Relaxed structures: F-43m InP(110) on Pca21 ZrO2(110)

3 cells of InP(110) on 2 of ZrO2(110), with [1-1-2] along [1-10]; the film is strained by +1.4% and −0.2% in the plane and −0.4% along its normal. The learned potential PET-MAD placed the film on the substrate, for up to three pairs of terminations. DFT then relaxed up to 6 Å on each side of the interface, with the rest of the substrate held and the rest of the film rigid, and the same atoms of each slab alone.

The strained slab of F-43m InP(110) alone (33 In and 33 P atoms), relaxed in r2SCAN+rVV10:
66
Lattice="0 7.3101 0 -10.1708 0 0 0 0 34.56" pbc="T T F"
P -9.365 0.534 6.698
P -5.975 2.97 6.699
P -2.585 5.407 6.698
In -6.951 0.747 7.358
In -3.56 3.184 7.358
In -0.17 5.621 7.358
In -10.106 1.62 8.899
In -6.716 4.057 8.899
In -3.325 6.493 8.899
P -2.485 1.606 9.005
P -9.265 4.043 9.005
P -5.875 6.48 9.005
P -9.277 0.414 11.034
P -5.887 2.851 11.034
P -2.497 5.288 11.034
In -6.719 0.418 11.086
In -3.329 2.855 11.086
In -10.11 5.292 11.086
In -10.1 1.62 13.13
P -2.48 1.607 13.13
P -9.261 4.043 13.13
In -6.71 4.056 13.13
P -5.87 6.48 13.13
In -3.32 6.493 13.13
P -9.261 0.388 15.204
In -6.71 0.401 15.204
P -5.87 2.825 15.204
In -3.32 2.838 15.204
In -10.1 5.275 15.204
P -2.48 5.262 15.204
In -10.1 1.62 17.277
P -2.48 1.607 17.277
P -9.261 4.043 17.277
In -6.71 4.056 17.277
P -5.87 6.48 17.277
In -3.32 6.493 17.277
P -9.261 0.388 19.351
In -6.71 0.401 19.351
P -5.87 2.825 19.351
In -3.32 2.838 19.351
In -10.1 5.275 19.351
P -2.48 5.262 19.351
In -10.1 1.62 21.425
P -2.48 1.607 21.425
P -9.261 4.043 21.425
In -6.71 4.056 21.425
P -5.87 6.48 21.425
In -3.32 6.493 21.425
P -9.277 0.414 23.521
In -6.72 0.42 23.463
P -5.886 2.851 23.521
In -3.329 2.856 23.463
In -10.11 5.293 23.463
P -2.496 5.288 23.521
In -10.108 1.633 25.645
P -2.482 1.612 25.551
P -9.262 4.049 25.551
In -6.718 4.07 25.645
P -5.872 6.486 25.551
In -3.327 6.506 25.645
In -6.944 0.749 27.194
In -3.554 3.186 27.194
In -0.164 5.622 27.194
P -9.357 0.532 27.848
P -5.966 2.969 27.848
P -2.576 5.406 27.848

The interface (33 In, 80 O, 33 P and 40 Zr atoms), relaxed in r2SCAN+rVV10:
186
Lattice="0 7.3101 0 -10.1708 0 0 0 0 56" pbc="T T F"
O -7.349 5.507 7.594
O -2.263 5.507 7.594
Zr -7.817 3.627 8.361
Zr -2.732 3.627 8.361
O -6.318 1.583 8.464
O -1.233 1.583 8.464
O -8.8 1.667 8.483
O -3.714 1.667 8.483
Zr -7.548 7.285 8.526
Zr -2.463 7.285 8.526
O -9.598 4.38 8.625
O -4.513 4.38 8.625
O -8.927 6.842 9.982
O -3.842 6.842 9.982
Zr -10.154 1.344 10.1
Zr -5.069 1.344 10.1
O -7.006 4.057 10.065
O -1.921 4.057 10.065
O -6.351 6.774 10.158
O -1.265 6.774 10.158
Zr -10.163 5.056 10.42
Zr -5.078 5.056 10.42
O -9.506 3.089 10.944
O -4.421 3.089 10.944
O -6.958 1.618 11.309
O -1.873 1.618 11.309
Zr -7.651 6.98 11.897
Zr -2.566 6.98 11.897
Zr -7.636 3.383 12.026
Zr -2.551 3.383 12.026
O -8.896 5.254 12.134
O -3.811 5.254 12.134
O -9.47 0.701 12.204
O -4.384 0.701 12.204
O -6.359 5.104 12.249
O -1.274 5.104 12.249
O -6.919 0.184 13.698
O -1.833 0.184 13.698
O -8.899 3.077 13.666
O -3.814 3.077 13.666
O -6.357 2.944 13.794
O -1.271 2.944 13.794
Zr -10.163 4.796 13.92
Zr -5.077 4.796 13.92
Zr -10.163 1.261 14.045
Zr -5.077 1.261 14.045
O -9.462 6.601 14.557
O -4.376 6.601 14.557
O -6.919 5.098 15.009
O -1.833 5.098 15.009
Zr -7.62 3.129 15.521
Zr -2.534 3.129 15.521
Zr -7.62 6.904 15.646
Zr -2.534 6.904 15.646
O -8.899 1.446 15.773
O -3.814 1.446 15.773
O -6.357 1.312 15.9
O -1.271 1.312 15.9
O -9.462 4.205 15.868
O -4.376 4.205 15.868
O -8.899 6.585 17.318
O -3.814 6.585 17.318
O -6.919 3.693 17.351
O -1.833 3.693 17.351
O -6.357 6.452 17.446
O -1.271 6.452 17.446
Zr -10.163 0.994 17.572
Zr -5.077 0.994 17.572
Zr -10.163 4.769 17.697
Zr -5.077 4.769 17.697
O -9.462 2.799 18.209
O -4.376 2.799 18.209
O -6.919 1.297 18.661
O -1.833 1.297 18.661
Zr -7.62 6.637 19.173
Zr -2.534 6.637 19.173
Zr -7.62 3.102 19.298
Zr -2.534 3.102 19.298
O -8.899 4.954 19.425
O -3.814 4.954 19.425
O -9.462 0.403 19.52
O -4.376 0.403 19.52
O -6.357 4.821 19.553
O -1.271 4.821 19.553
O -3.83 2.809 20.934
O -8.872 2.757 20.981
O -6.904 7.077 20.982
O -1.811 7.18 21.015
O -1.258 2.687 21.106
O -6.364 2.724 21.172
Zr -10.112 4.473 21.199
Zr -5.049 4.532 21.195
Zr -5.146 0.925 21.322
Zr -0.001 0.951 21.349
O -4.315 6.343 21.749
O -9.421 6.314 21.824
O -1.521 4.839 22.572
O -6.662 4.839 22.741
Zr -2.582 2.832 22.818
Zr -7.528 2.785 22.931
Zr -2.607 6.635 23.026
O -6.492 0.896 23.07
O -3.943 1.255 23.08
O -4.179 4.117 23.08
Zr -7.766 6.585 23.111
O -1.338 1.039 23.22
O -8.965 1.191 23.167
O -9.251 3.976 23.166
O -6.22 2.919 24.549
O -4.066 6.418 24.451
O -2.047 3.373 24.616
Zr -0.418 4.492 24.6
Zr -5.293 4.807 24.636
O -9.123 6.31 24.654
Zr -5.241 0.84 24.844
O -1.467 6.321 24.752
Zr -0.118 0.63 24.851
O -6.509 6.407 24.959
O -9.908 2.687 25.56
O -4.069 1.268 26.259
P -4.069 4.858 27.218
P -7.212 2.219 27.386
P -0.624 0.076 27.492
In -3.18 7.273 27.602
In -9.7 2.357 27.708
In -6.446 4.53 27.992
In -3.234 3.629 29.373
P -0.673 3.747 29.495
In -9.994 6.148 29.541
In -6.533 1.214 29.592
P -7.45 6.118 29.634
P -4.006 1.216 29.654
P -0.632 0.046 31.639
In -10.012 2.489 31.599
P -7.451 2.453 31.639
P -4.003 4.859 31.556
In -6.558 4.856 31.686
In -3.175 7.29 31.679
In -6.59 1.237 33.704
P -4.04 1.251 33.704
In -3.2 3.674 33.704
P -0.649 3.687 33.704
In -9.981 6.111 33.704
P -7.43 6.124 33.704
In -3.2 0.019 35.778
P -0.649 0.032 35.778
In -9.981 2.456 35.778
P -7.43 2.469 35.778
In -6.59 4.892 35.778
P -4.04 4.906 35.778
In -6.59 1.237 37.852
P -4.04 1.251 37.852
In -3.2 3.674 37.852
P -0.649 3.687 37.852
In -9.981 6.111 37.852
P -7.43 6.124 37.852
In -3.2 0.019 39.925
P -0.649 0.032 39.925
In -9.981 2.456 39.925
P -7.43 2.469 39.925
In -6.59 4.892 39.925
P -4.04 4.906 39.925
In -6.59 1.237 41.999
P -4.04 1.251 41.999
In -3.2 3.674 41.999
P -0.649 3.687 41.999
In -9.981 6.111 41.999
P -7.43 6.124 41.999
In -3.19 0.001 44.037
In -9.971 2.438 44.037
In -6.581 4.874 44.037
P -0.633 0.006 44.095
P -7.414 2.443 44.095
P -4.024 4.88 44.095
P -4.038 1.245 46.125
P -0.647 3.681 46.125
P -7.428 6.118 46.125
In -6.583 1.224 46.219
In -3.192 3.661 46.219
In -9.973 6.098 46.219
In -9.746 2.108 47.768
In -6.356 4.545 47.768
In -2.965 6.982 47.768
P -7.334 2.325 48.422
P -3.943 4.761 48.422
P -0.553 7.198 48.422
